Relaxed structures from a DFT study of these cases:
- tricarbonyl(trimethylenemethane)ruthenium adsorbed on a full inhibitor layer of acetylacetone (enol) (bound by Hacac + OH* → C5H7O2* + H2O; 2.8 per nm²) on Cu2O(100) with 5.6 bridging OH per nm² (a model of copper's native oxide)
- the reaction [C5H7O2]* + Ru(tmm)(CO)3 → [C5H7O2]Ru(tmm)(CO)2* + CO (Ru(tmm)(CO)3 = tricarbonyl(trimethylenemethane)ruthenium) at a full inhibitor layer of acetylacetone (enol) (bound by Hacac + OH* → C5H7O2* + H2O; 2.8 per nm²) on Cu2O(100) with 5.6 bridging OH per nm² (a model of copper's native oxide)
- the reaction O-H* + Ru(tmm)(CO)3 → O-Ru(CO)3(tmm·H)* (Ru(tmm)(CO)3 = tricarbonyl(trimethylenemethane)ruthenium) at a full inhibitor layer of acetylacetone (enol) (bound by Hacac + OH* → C5H7O2* + H2O; 2.8 per nm²) on Cu2O(100) with 5.6 bridging OH per nm² (a model of copper's native oxide)
- the reaction Ru(tmm)(CO)3 → Ru(tmm)(CO)2* + CO (Ru(tmm)(CO)3 = tricarbonyl(trimethylenemethane)ruthenium) at a full inhibitor layer of acetylacetone (enol) (bound by Hacac + OH* → C5H7O2* + H2O; 2.8 per nm²) on Cu2O(100) with 5.6 bridging OH per nm² (a model of copper's native oxide)
- tricarbonyl(trimethylenemethane)ruthenium adsorbed on a full inhibitor layer of acetylacetone (enol) (bound by Hacac + OH* → C5H7O2* + H2O; 2.8 per nm²), less one molecule per cell, on Cu2O(100) with 5.6 bridging OH per nm² (a model of copper's native oxide)
- the reaction O-H* + Ru(tmm)(CO)3 → O-Ru(CO)3(tmm·H)* (Ru(tmm)(CO)3 = tricarbonyl(trimethylenemethane)ruthenium) at a full inhibitor layer of acetylacetone (enol) (bound by Hacac + OH* → C5H7O2* + H2O; 2.8 per nm²), less one molecule per cell, on Cu2O(100) with 5.6 bridging OH per nm² (a model of copper's native oxide)
- the reaction Ru(tmm)(CO)3 → Ru(tmm)(CO)2* + CO (Ru(tmm)(CO)3 = tricarbonyl(trimethylenemethane)ruthenium) at a full inhibitor layer of acetylacetone (enol) (bound by Hacac + OH* → C5H7O2* + H2O; 2.8 per nm²), less one molecule per cell, on Cu2O(100) with 5.6 bridging OH per nm² (a model of copper's native oxide)
- the reaction [C5H7O2]* + Ru(tmm)(CO)3 → [C5H7O2]Ru(tmm)(CO)2* + CO (Ru(tmm)(CO)3 = tricarbonyl(trimethylenemethane)ruthenium) at a full inhibitor layer of acetylacetone (enol) (bound by Hacac + OH* → C5H7O2* + H2O; 2.8 per nm²), less one molecule per cell, on Cu2O(100) with 5.6 bridging OH per nm² (a model of copper's native oxide)

They can include metastable forms and reference structures, such as a clean host or a free molecule. Learned potentials proposed many of the starting structures, and made any amorphous part.

A slab (C27Cu64H46O47Ru), relaxed in r2SCAN+rVV10 with the first 56 atoms held:
185
Lattice="11.9648 0 0 0 11.9648 0 0 0 32.5" pbc="T T F"
H 2.984 0.804 6.008
H 8.967 0.816 6.012
H 5.975 3.802 6.002
H 11.955 3.81 6.005
H 2.991 6.791 6.003
H 8.97 6.787 6
H 5.982 9.79 6.003
H 11.963 9.783 6.015
O 5.976 2.989 6.521
O 11.957 2.994 6.521
O 2.989 5.976 6.522
O 8.971 5.975 6.521
O 5.98 8.975 6.521
O 11.962 8.967 6.53
O 2.984 11.954 6.526
O 8.966 11.963 6.525
Cu 1.565 0.014 7.71
Cu 4.402 0.014 7.711
Cu 7.549 0.019 7.711
Cu 10.384 0.017 7.71
Cu 1.411 3.013 7.706
Cu 4.558 3.011 7.706
Cu 7.394 3.013 7.707
Cu 10.54 3.014 7.707
Cu 1.57 6.001 7.707
Cu 4.406 5.999 7.708
Cu 7.552 5.999 7.706
Cu 10.388 6.001 7.708
Cu 1.416 8.988 7.714
Cu 4.563 8.997 7.707
Cu 7.397 8.995 7.708
Cu 10.542 8.988 7.713
O 5.975 0.001 8.656
O 2.984 2.989 8.651
O 8.967 2.991 8.653
O 5.98 5.982 8.652
O 11.962 5.983 8.652
O 2.992 8.972 8.655
O 8.968 8.971 8.656
O 11.957 11.963 8.655
Cu 2.983 1.487 9.713
Cu 5.978 1.505 9.71
Cu 8.969 1.488 9.714
Cu 11.959 1.503 9.708
Cu 2.985 4.491 9.708
Cu 5.98 4.481 9.716
Cu 8.97 4.493 9.71
Cu 11.96 4.482 9.714
Cu 2.989 7.469 9.715
Cu 5.978 7.486 9.708
Cu 8.969 7.469 9.718
Cu 11.961 7.485 9.71
Cu 2.986 10.476 9.71
Cu 5.977 10.463 9.717
Cu 8.969 10.476 9.71
Cu 11.958 10.46 9.715
O 6.017 2.99 10.791
O 11.925 2.99 10.787
O 2.925 5.977 10.787
O 9.042 5.979 10.789
O 0.041 8.97 10.793
O 5.935 8.97 10.79
O 3.062 11.963 10.789
O 8.901 11.963 10.789
Cu 4.505 2.949 11.836
Cu 7.522 5.937 11.818
Cu 4.415 5.965 11.848
Cu 10.493 8.944 11.837
Cu 1.54 11.916 11.815
Cu 10.391 11.949 11.85
Cu 1.445 2.978 11.858
Cu 7.506 2.981 11.878
Cu 10.485 2.99 11.926
Cu 1.505 5.991 11.949
Cu 10.522 5.975 11.888
Cu 1.533 8.97 11.879
Cu 4.497 8.979 11.933
Cu 7.414 8.964 11.869
Cu 4.537 11.948 11.899
Cu 7.483 0.004 11.957
O 5.974 5.926 12.804
O 11.954 11.907 12.8
O 2.977 2.944 12.861
O 8.958 8.952 12.854
O 8.984 2.976 12.97
O 0.015 5.984 13.01
O 3.002 8.979 12.986
O 5.997 11.941 13.021
Cu 0.126 1.523 13.718
Cu 5.97 4.398 13.815
Cu 3.057 4.525 13.792
Cu 9.037 7.403 13.83
Cu 6.026 7.487 13.76
Cu 0.046 10.384 13.816
Cu 9.046 10.501 13.826
Cu 3.059 1.403 13.857
Cu 5.947 1.599 13.895
Cu 9.011 4.583 13.875
Cu 0.024 7.6 13.895
Cu 3.031 10.581 13.904
Cu 8.972 1.429 14.011
Cu 0.052 4.428 14.034
Cu 3.016 7.432 14.028
Cu 6.003 10.391 14.054
O 9.094 6.022 15.044
O 3.098 0.04 15.097
O 0.188 2.835 15.058
O 5.967 3.046 15.061
O 3.107 5.866 15.103
O 6.072 8.798 15.089
O 0.093 9.037 15.066
O 9.098 11.851 15.118
H 9.997 5.998 15.422
H 0.997 9.017 15.441
H 3.99 0.006 15.493
H 6.863 3.025 15.455
O 8.528 2.562 15.859
O 11.643 5.47 15.949
O 2.666 8.555 15.904
O 5.696 11.471 15.978
H 11.734 0.505 16.09
C 0.134 2.583 16.336
H 5.729 6.51 16.296
H 7.449 6.85 16.333
H 2.627 3.623 16.395
H 4.356 3.93 16.415
C 3.144 5.682 16.393
C 6.204 8.579 16.369
H 10.537 10.026 16.412
C 9.233 11.713 16.409
H 1.432 0.904 16.456
H 8.832 9.633 16.513
C 0.394 1.162 16.704
C 6.482 7.163 16.748
C 3.396 4.275 16.822
C 9.589 10.34 16.867
C 8.707 2.118 17.02
C 11.594 4.917 17.075
C 2.729 8.058 17.056
C 5.9 10.954 17.102
C 9.083 0.784 17.315
C 11.851 3.541 17.302
C 2.987 6.692 17.327
C 6.133 9.572 17.326
H 0.189 0.972 17.755
H 6.477 7.021 17.828
H 8.71 4.073 17.867
H 3.386 4.178 17.907
H 5.693 0.91 18.015
H 10.361 6.393 17.985
H 9.654 10.276 17.953
H 1.501 9.445 18.096
C 8.448 3.059 18.168
C 11.234 5.791 18.249
C 2.491 8.994 18.214
H 3.223 9.804 18.16
H 11.814 3.188 18.324
C 5.888 11.847 18.317
H 9.248 0.537 18.355
H 7.375 3.046 18.389
H 3.039 6.392 18.364
H 0.097 6.482 18.429
H 6.287 9.261 18.352
H 3.18 1.701 18.641
H 2.077 0.25 18.835
H 6.847 11.795 18.836
H 5.119 11.517 19.019
H 8.985 2.775 19.073
H 11.037 5.228 19.16
H 2.555 8.503 19.185
C 2.697 0.999 19.31
O 1.801 4.846 20.18
O 10.845 1.211 20.463
C 1.751 3.755 20.52
C 3.319 0.675 20.554
H 4.524 2.476 20.574
C 11.921 1.505 20.722
H 1.904 11.054 20.981
Ru 1.771 1.941 21.126
C 4.007 1.753 21.193
C 2.535 11.816 21.421
H 4.404 1.605 22.189
H 2.894 11.621 22.424
C 1.494 2.346 22.975
O 1.358 2.558 24.091

A slab (C27Cu64H46O47Ru), relaxed in r2SCAN+rVV10 with the first 56 atoms held:
185
Lattice="11.9648 0 0 0 11.9648 0 0 0 32.5" pbc="T T F"
H 2.984 0.804 6.008
H 8.967 0.816 6.012
H 5.975 3.802 6.002
H 11.955 3.81 6.005
H 2.991 6.791 6.003
H 8.97 6.787 6
H 5.982 9.79 6.003
H 11.963 9.783 6.015
O 5.976 2.989 6.521
O 11.957 2.994 6.521
O 2.989 5.976 6.522
O 8.971 5.975 6.521
O 5.98 8.975 6.521
O 11.962 8.967 6.53
O 2.984 11.954 6.526
O 8.966 11.963 6.525
Cu 1.565 0.014 7.71
Cu 4.402 0.014 7.711
Cu 7.549 0.019 7.711
Cu 10.384 0.017 7.71
Cu 1.411 3.013 7.706
Cu 4.558 3.011 7.706
Cu 7.394 3.013 7.707
Cu 10.54 3.014 7.707
Cu 1.57 6.001 7.707
Cu 4.406 5.999 7.708
Cu 7.552 5.999 7.706
Cu 10.388 6.001 7.708
Cu 1.416 8.988 7.714
Cu 4.563 8.997 7.707
Cu 7.397 8.995 7.708
Cu 10.542 8.988 7.713
O 5.975 0.001 8.656
O 2.984 2.989 8.651
O 8.967 2.991 8.653
O 5.98 5.982 8.652
O 11.962 5.983 8.652
O 2.992 8.972 8.655
O 8.968 8.971 8.656
O 11.957 11.963 8.655
Cu 2.983 1.487 9.713
Cu 5.978 1.505 9.71
Cu 8.969 1.488 9.714
Cu 11.959 1.503 9.708
Cu 2.985 4.491 9.708
Cu 5.98 4.481 9.716
Cu 8.97 4.493 9.71
Cu 11.96 4.482 9.714
Cu 2.989 7.469 9.715
Cu 5.978 7.486 9.708
Cu 8.969 7.469 9.718
Cu 11.961 7.485 9.71
Cu 2.986 10.476 9.71
Cu 5.977 10.463 9.717
Cu 8.969 10.476 9.71
Cu 11.958 10.46 9.715
O 6.047 2.989 10.79
O 11.911 2.99 10.787
O 2.924 5.977 10.787
O 9.03 5.978 10.789
O 0.075 8.971 10.791
O 5.889 8.97 10.788
O 3.052 11.962 10.792
O 8.918 11.963 10.791
Cu 10.416 0.001 11.848
Cu 4.531 2.942 11.825
Cu 1.436 2.972 11.849
Cu 4.412 5.948 11.847
Cu 7.507 5.934 11.815
Cu 10.509 8.931 11.804
Cu 7.391 8.951 11.831
Cu 1.537 11.932 11.833
Cu 7.535 2.987 11.881
Cu 10.484 3.011 11.941
Cu 1.502 5.999 11.945
Cu 10.514 5.988 11.884
Cu 1.54 8.965 11.913
Cu 4.532 11.95 11.896
Cu 7.483 11.959 11.942
Cu 4.476 8.968 11.963
O 2.987 2.931 12.821
O 5.963 5.912 12.813
O 8.952 8.919 12.781
O 11.96 11.947 12.835
O 8.995 3.01 13.001
O 0.01 6.014 13
O 2.994 8.948 13.04
O 5.996 11.935 13.013
Cu 6.064 7.495 13.735
Cu 9.075 10.504 13.697
Cu 3.028 1.404 13.833
Cu 0.057 1.545 13.794
Cu 6.054 4.382 13.819
Cu 3.043 4.496 13.771
Cu 8.993 7.401 13.807
Cu 0.006 10.414 13.842
Cu 6.042 1.586 13.899
Cu 8.989 4.623 13.893
Cu 11.944 7.624 13.903
Cu 2.999 10.569 13.917
Cu 9.018 1.456 14.025
Cu 0.017 4.461 14.025
Cu 2.958 7.396 14.068
Cu 5.946 10.39 14.055
O 9.118 11.819 15.036
O 3.054 0.051 15.078
O 0.102 2.897 15.093
O 6.132 3.027 15.063
O 3.072 5.806 15.106
O 9.023 6.06 15.067
O 6.078 8.796 15.086
O 11.953 9.057 15.086
H 7.037 3.016 15.432
H 3.949 0.024 15.473
H 9.916 6.049 15.463
H 0.866 9.024 15.513
O 8.72 2.507 15.949
O 11.618 5.595 15.908
O 2.529 8.445 15.987
O 5.586 11.425 15.985
H 5.699 6.462 16.139
H 8.489 9.529 16.052
H 2.83 3.495 16.307
C 9.042 11.559 16.31
H 11.631 0.668 16.434
H 1.396 0.964 16.368
C 0.191 2.722 16.383
H 4.525 3.934 16.371
C 3.182 5.589 16.388
H 7.376 6.866 16.436
C 6.067 8.539 16.364
H 10.193 9.774 16.399
C 6.348 7.121 16.724
C 9.183 10.118 16.66
C 0.459 1.322 16.813
C 3.536 4.192 16.771
C 8.678 1.948 17.072
C 11.765 5.106 17.052
C 2.702 7.935 17.118
C 5.581 10.873 17.113
C 8.867 0.559 17.287
C 0.074 3.739 17.313
C 3.025 6.572 17.346
C 5.848 9.499 17.337
H 8.976 9.934 17.712
H 6.2 6.926 17.784
H 0.501 1.228 17.896
H 3.522 4.048 17.85
H 11.487 7.05 17.898
H 2.538 9.861 18.034
H 4.297 0.272 18.121
H 7.341 3.195 18.154
H 9.023 3.696 18.233
C 11.611 6.023 18.243
H 8.822 0.203 18.308
C 8.366 2.825 18.259
C 2.512 8.814 18.33
C 5.259 11.748 18.298
H 6.012 0.573 18.362
H 0.188 3.451 18.351
H 3.167 6.265 18.374
H 5.855 9.152 18.362
O 11.745 10.707 18.66
H 10.734 5.731 18.826
H 1.533 8.601 18.77
H 0.517 5.956 18.898
H 3.268 8.615 19.092
H 8.463 2.307 19.213
O 8.533 7.326 19.153
H 5.225 11.203 19.24
C 11.089 10.201 19.446
C 9.111 8.111 19.749
Ru 10.069 9.362 20.834
C 8.689 10.679 20.901
O 7.864 11.47 20.969
H 0.704 8.237 21.219
H 11.414 6.907 21.407
C 11.671 7.952 21.531
H 0.33 10.443 22.262
C 11.305 10.109 22.549
C 11.027 8.706 22.56
H 9.36 7.325 22.708
C 9.659 8.362 22.797
H 10.763 10.753 23.229
H 9.081 8.967 23.485

A slab (C27Cu64H46O47Ru), relaxed in r2SCAN+rVV10 with the first 56 atoms held:
185
Lattice="11.9648 0 0 0 11.9648 0 0 0 32.5" pbc="T T F"
H 2.984 0.804 6.008
H 8.967 0.816 6.012
H 5.975 3.802 6.002
H 11.955 3.81 6.005
H 2.991 6.791 6.003
H 8.97 6.787 6
H 5.982 9.79 6.003
H 11.963 9.783 6.015
O 5.976 2.989 6.521
O 11.957 2.994 6.521
O 2.989 5.976 6.522
O 8.971 5.975 6.521
O 5.98 8.975 6.521
O 11.962 8.967 6.53
O 2.984 11.954 6.526
O 8.966 11.963 6.525
Cu 1.565 0.014 7.71
Cu 4.402 0.014 7.711
Cu 7.549 0.019 7.711
Cu 10.384 0.017 7.71
Cu 1.411 3.013 7.706
Cu 4.558 3.011 7.706
Cu 7.394 3.013 7.707
Cu 10.54 3.014 7.707
Cu 1.57 6.001 7.707
Cu 4.406 5.999 7.708
Cu 7.552 5.999 7.706
Cu 10.388 6.001 7.708
Cu 1.416 8.988 7.714
Cu 4.563 8.997 7.707
Cu 7.397 8.995 7.708
Cu 10.542 8.988 7.713
O 5.975 0.001 8.656
O 2.984 2.989 8.651
O 8.967 2.991 8.653
O 5.98 5.982 8.652
O 11.962 5.983 8.652
O 2.992 8.972 8.655
O 8.968 8.971 8.656
O 11.957 11.963 8.655
Cu 2.983 1.487 9.713
Cu 5.978 1.505 9.71
Cu 8.969 1.488 9.714
Cu 11.959 1.503 9.708
Cu 2.985 4.491 9.708
Cu 5.98 4.481 9.716
Cu 8.97 4.493 9.71
Cu 11.96 4.482 9.714
Cu 2.989 7.469 9.715
Cu 5.978 7.486 9.708
Cu 8.969 7.469 9.718
Cu 11.961 7.485 9.71
Cu 2.986 10.476 9.71
Cu 5.977 10.463 9.717
Cu 8.969 10.476 9.71
Cu 11.958 10.46 9.715
O 6.046 2.99 10.792
O 11.904 2.99 10.787
O 2.934 5.977 10.788
O 9.037 5.977 10.791
O 0.057 8.97 10.791
O 5.919 8.97 10.789
O 3.059 11.963 10.788
O 8.889 11.963 10.788
Cu 1.439 2.986 11.838
Cu 4.526 2.958 11.824
Cu 7.521 5.942 11.825
Cu 10.5 8.932 11.821
Cu 1.533 11.915 11.808
Cu 10.384 11.941 11.839
Cu 7.525 2.981 11.896
Cu 10.476 2.99 11.945
Cu 1.509 5.997 11.946
Cu 4.423 5.971 11.853
Cu 10.522 5.976 11.885
Cu 1.541 8.971 11.888
Cu 4.494 8.984 11.948
Cu 7.407 8.952 11.853
Cu 4.531 11.954 11.9
Cu 7.473 0.004 11.958
O 2.983 2.961 12.823
O 5.976 5.944 12.821
O 8.958 8.92 12.823
O 11.945 11.901 12.79
O 8.988 2.971 13.012
O 0.017 5.995 13.004
O 3.003 8.982 13.006
O 5.986 11.948 13.024
Cu 0.122 1.528 13.692
Cu 3.014 1.426 13.829
Cu 5.993 4.412 13.826
Cu 3.056 4.527 13.778
Cu 9.033 7.389 13.827
Cu 6.057 7.504 13.78
Cu 0.023 10.383 13.814
Cu 9.034 10.49 13.768
Cu 5.964 1.605 13.901
Cu 9.02 4.584 13.903
Cu 0.005 7.608 13.896
Cu 2.984 10.596 13.902
Cu 8.936 1.419 14.046
Cu 0.037 4.44 14.028
Cu 2.996 7.426 14.034
Cu 5.989 10.397 14.057
O 0.171 2.839 15.036
O 3.027 0.071 15.078
O 6 3.053 15.063
O 3.1 5.855 15.101
O 9.099 6.029 15.066
O 6.098 8.819 15.11
O 0.05 9.042 15.073
O 9.062 11.805 15.101
H 10.003 6.016 15.438
H 3.922 0.042 15.47
H 6.892 3.026 15.465
H 0.949 9.022 15.458
O 8.545 2.488 15.941
O 2.621 8.53 15.911
O 5.586 11.475 15.949
H 11.513 0.53 16.041
O 11.687 5.479 15.953
C 0.066 2.569 16.307
H 5.74 6.522 16.328
H 8.7 9.504 16.253
H 1.245 0.804 16.379
H 2.604 3.607 16.396
H 4.337 3.901 16.38
C 3.135 5.661 16.388
H 7.443 6.925 16.411
C 6.14 8.608 16.397
C 9.087 11.587 16.387
H 10.392 9.91 16.453
C 0.232 1.128 16.652
C 3.389 4.252 16.808
C 6.455 7.206 16.797
C 9.38 10.18 16.783
C 8.587 1.97 17.084
C 11.608 4.912 17.071
C 2.69 8.029 17.06
C 5.658 10.962 17.093
C 8.892 0.61 17.337
C 11.809 3.524 17.283
C 2.971 6.667 17.327
C 5.939 9.595 17.345
H 0.037 0.931 17.704
H 3.406 4.146 17.892
H 6.423 7.071 17.877
H 9.284 10.025 17.855
H 4.725 0.682 18.016
H 2.921 9.896 18.048
H 10.268 6.225 18.07
C 8.243 2.862 18.25
H 7.178 3.108 18.189
H 8.795 3.799 18.156
C 2.404 8.95 18.22
H 1.33 9.162 18.235
H 11.723 3.159 18.297
C 11.249 5.777 18.252
H 0.001 6.6 18.312
C 5.454 11.877 18.273
H 8.945 0.293 18.371
H 3.032 6.366 18.365
H 6.001 9.285 18.38
H 6.402 0.419 18.477
H 2.279 0.433 18.666
H 2.065 2.218 19.033
H 8.447 2.406 19.217
H 11.227 5.232 19.195
H 2.692 8.528 19.183
H 5.145 11.349 19.175
C 2.209 1.213 19.413
O 11.286 10.436 19.696
C 11.847 11.27 20.244
H 2.941 10.834 20.436
C 2.863 1.024 20.669
O 10.774 2.93 20.8
C 11.527 2.074 20.914
Ru 0.86 0.69 21.131
C 2.86 11.643 21.152
H 2.457 3.048 21.337
C 2.586 2.021 21.656
H 3.238 11.442 22.147
H 2.959 1.878 22.663
C 0.363 0.215 22.916
O 0.117 11.895 23.996

A slab (C20Cu64H40O44), relaxed in r2SCAN+rVV10 with the first 56 atoms held:
168
Lattice="11.9648 0 0 0 11.9648 0 0 0 27.5" pbc="T T F"
H 2.984 0.804 6.008
H 8.967 0.816 6.012
H 5.975 3.802 6.002
H 11.955 3.81 6.005
H 2.991 6.791 6.003
H 8.97 6.787 6
H 5.982 9.79 6.003
H 11.963 9.783 6.015
O 5.976 2.989 6.521
O 11.957 2.994 6.521
O 2.989 5.976 6.522
O 8.971 5.975 6.521
O 5.98 8.975 6.521
O 11.962 8.967 6.53
O 2.984 11.954 6.526
O 8.966 11.963 6.525
Cu 1.565 0.014 7.71
Cu 4.402 0.014 7.711
Cu 7.549 0.019 7.711
Cu 10.384 0.017 7.71
Cu 1.411 3.013 7.706
Cu 4.558 3.011 7.706
Cu 7.394 3.013 7.707
Cu 10.54 3.014 7.707
Cu 1.57 6.001 7.706
Cu 4.406 5.999 7.708
Cu 7.552 5.999 7.706
Cu 10.388 6.001 7.708
Cu 1.416 8.988 7.714
Cu 4.563 8.997 7.706
Cu 7.397 8.995 7.708
Cu 10.542 8.988 7.713
O 5.975 0.001 8.656
O 2.984 2.989 8.651
O 8.967 2.991 8.653
O 5.98 5.982 8.652
O 11.962 5.983 8.652
O 2.992 8.972 8.655
O 8.968 8.971 8.656
O 11.957 11.963 8.655
Cu 2.983 1.487 9.713
Cu 5.978 1.505 9.71
Cu 8.969 1.488 9.714
Cu 11.959 1.503 9.708
Cu 2.985 4.491 9.708
Cu 5.98 4.481 9.716
Cu 8.97 4.493 9.71
Cu 11.96 4.482 9.714
Cu 2.989 7.469 9.715
Cu 5.978 7.486 9.708
Cu 8.969 7.469 9.718
Cu 11.961 7.485 9.71
Cu 2.986 10.476 9.71
Cu 5.977 10.463 9.717
Cu 8.969 10.476 9.71
Cu 11.958 10.46 9.715
O 6.033 2.991 10.791
O 11.909 2.99 10.788
O 2.934 5.977 10.79
O 9.03 5.978 10.792
O 0.047 8.97 10.79
O 5.932 8.97 10.789
O 3.044 11.963 10.789
O 8.917 11.963 10.79
Cu 4.515 2.955 11.824
Cu 7.513 5.948 11.828
Cu 10.497 8.936 11.83
Cu 1.527 11.926 11.823
Cu 7.488 0.007 11.943
Cu 1.429 2.984 11.857
Cu 7.518 2.98 11.887
Cu 10.481 2.997 11.944
Cu 1.506 5.983 11.946
Cu 4.42 5.978 11.859
Cu 10.515 5.966 11.887
Cu 1.537 8.961 11.877
Cu 4.498 8.979 11.936
Cu 7.415 8.966 11.861
Cu 4.531 11.954 11.881
Cu 10.403 11.957 11.857
O 2.977 2.955 12.833
O 5.972 5.956 12.831
O 8.961 8.941 12.84
O 11.953 11.931 12.829
O 8.985 2.978 12.996
O 0.013 5.958 13.003
O 3.002 8.959 12.986
O 5.994 11.956 12.996
Cu 3.029 1.414 13.824
Cu 0.083 1.528 13.784
Cu 6.007 4.417 13.825
Cu 3.084 4.517 13.785
Cu 9.01 7.4 13.83
Cu 6.061 7.513 13.792
Cu 0.035 10.39 13.819
Cu 9.056 10.503 13.792
Cu 5.979 1.607 13.885
Cu 8.98 4.591 13.888
Cu 0.01 7.577 13.885
Cu 3.006 10.571 13.881
Cu 9.001 1.432 14.036
Cu 0.011 4.414 14.048
Cu 3.012 7.409 14.024
Cu 5.999 10.407 14.032
O 0.072 9.022 15.047
O 3.057 0.045 15.052
O 0.136 2.844 15.115
O 6.026 3.048 15.054
O 3.128 5.846 15.103
O 9.04 6.032 15.058
O 6.101 8.844 15.108
O 9.111 11.83 15.11
H 3.952 0.024 15.446
H 6.921 3.022 15.45
H 9.939 6.005 15.445
H 0.973 9 15.429
O 8.578 2.524 15.916
O 11.586 5.5 15.939
O 2.635 8.517 15.896
O 5.63 11.522 15.919
H 11.762 0.55 16.321
H 2.736 3.581 16.338
H 1.492 0.969 16.442
C 0.176 2.639 16.402
H 4.443 3.953 16.447
C 3.17 5.657 16.392
H 5.752 6.577 16.351
H 7.458 6.962 16.434
C 6.172 8.658 16.398
H 8.775 9.56 16.364
H 10.481 9.95 16.419
C 9.185 11.641 16.398
C 0.494 1.24 16.809
C 3.454 4.256 16.815
C 6.472 7.258 16.816
C 9.501 10.245 16.814
C 2.708 8.025 17.05
C 8.698 2.038 17.067
C 11.638 4.991 17.086
C 5.747 11.033 17.067
C 9.015 0.682 17.334
C 11.935 3.631 17.346
C 2.995 6.666 17.325
C 6.019 9.666 17.332
H 5.474 1.016 17.896
H 0.439 1.103 17.888
H 3.399 4.133 17.895
H 6.435 7.136 17.898
H 9.481 10.125 17.897
H 8.821 3.951 17.997
H 2.978 9.884 18.043
H 10.382 6.383 18.092
C 8.437 2.958 18.233
C 11.354 5.907 18.249
C 2.427 8.956 18.202
H 1.362 9.209 18.188
C 5.556 11.954 18.249
H 0.137 6.704 18.252
H 9.117 0.39 18.371
H 7.354 3.048 18.366
H 0.022 3.322 18.382
H 3.059 6.371 18.364
H 6.111 9.374 18.37
H 4.644 11.685 18.791
H 6.388 11.866 18.951
H 8.869 2.595 19.165
H 11.361 5.396 19.211
H 2.677 8.529 19.172
